Relaxed crystal structures

ZnIn2Se4 (I-4), relaxed in r2SCANh:
{"group": "I-4", "cell": {"a": 5.743, "c": 11.615}, "sites": [["Zn", "2a", 0, 0, 0], ["In", "2b", 0, 0, 0.5], ["In", "2c", 0, 0.5, 0.25], ["Se", "8g", 0.2206, 0.2599, 0.8701]]}

Ag2InGaS4 (I-4), relaxed in r2SCANh:
{"group": "I-4", "cell": {"a": 5.823, "c": 10.851}, "sites": [["Ag", "2a", 0, 0, 0], ["Ag", "2c", 0, 0.5, 0.25], ["In", "2b", 0, 0, 0.5], ["Ga", "2d", 0, 0.5, 0.75], ["S", "8g", 0.2349, 0.2772, 0.8685]]}

ZnIn2S4 (I-4), relaxed in r2SCANh:
{"group": "I-4", "cell": {"a": 5.497, "c": 11.189}, "sites": [["Zn", "2a", 0, 0, 0], ["In", "2b", 0, 0, 0.5], ["In", "2c", 0, 0.5, 0.25], ["S", "8g", 0.2265, 0.2538, 0.873]]}

ZnInGaSe4 (I-4), relaxed in r2SCANh:
{"group": "I-4", "cell": {"a": 5.589, "c": 11.477}, "sites": [["Zn", "2a", 0, 0, 0], ["Ga", "2b", 0, 0, 0.5], ["In", "2c", 0, 0.5, 0.25], ["Se", "8g", 0.2311, 0.2775, 0.8751]]}

AgZn2InS4 (I-4), relaxed in r2SCANh:
{"group": "I-4", "cell": {"a": 5.604, "c": 11.116}, "sites": [["Ag", "2a", 0, 0, 0], ["Zn", "2b", 0, 0, 0.5], ["In", "2c", 0, 0.5, 0.25], ["Zn", "2d", 0, 0.5, 0.75], ["S", "8g", 0.2558, 0.2753, 0.8732]]}

MgIn2Te4 (I-4), relaxed in r2SCANh:
{"group": "I-4", "cell": {"a": 6.339, "c": 12.54}, "sites": [["Mg", "2a", 0, 0, 0], ["In", "2b", 0, 0, 0.5], ["In", "2c", 0, 0.5, 0.25], ["Te", "8g", 0.2323, 0.2684, 0.8658]]}

ZnIn2Te4 (I-4), relaxed in r2SCANh:
{"group": "I-4", "cell": {"a": 6.199, "c": 12.456}, "sites": [["Zn", "2a", 0, 0, 0], ["In", "2b", 0, 0, 0.5], ["In", "2c", 0, 0.5, 0.25], ["Te", "8g", 0.2184, 0.2616, 0.8692]]}

AgInGeS4 (I-4), relaxed in r2SCANh:
{"group": "I-4", "cell": {"a": 5.611, "c": 10.436}, "sites": [["Ag", "2a", 0, 0, 0], ["Ge", "2b", 0, 0, 0.5], ["In", "2c", 0, 0.5, 0.25], ["S", "8g", 0.2597, 0.293, 0.8724]]}

LiAgIn2S4 (I-4), relaxed in r2SCANh:
{"group": "I-4", "cell": {"a": 5.802, "c": 11.239}, "sites": [["Li", "2a", 0, 0, 0], ["Ag", "2c", 0, 0.5, 0.25], ["In", "2b", 0, 0, 0.5], ["In", "2d", 0, 0.5, 0.75], ["S", "8g", 0.2412, 0.2553, 0.8793]]}
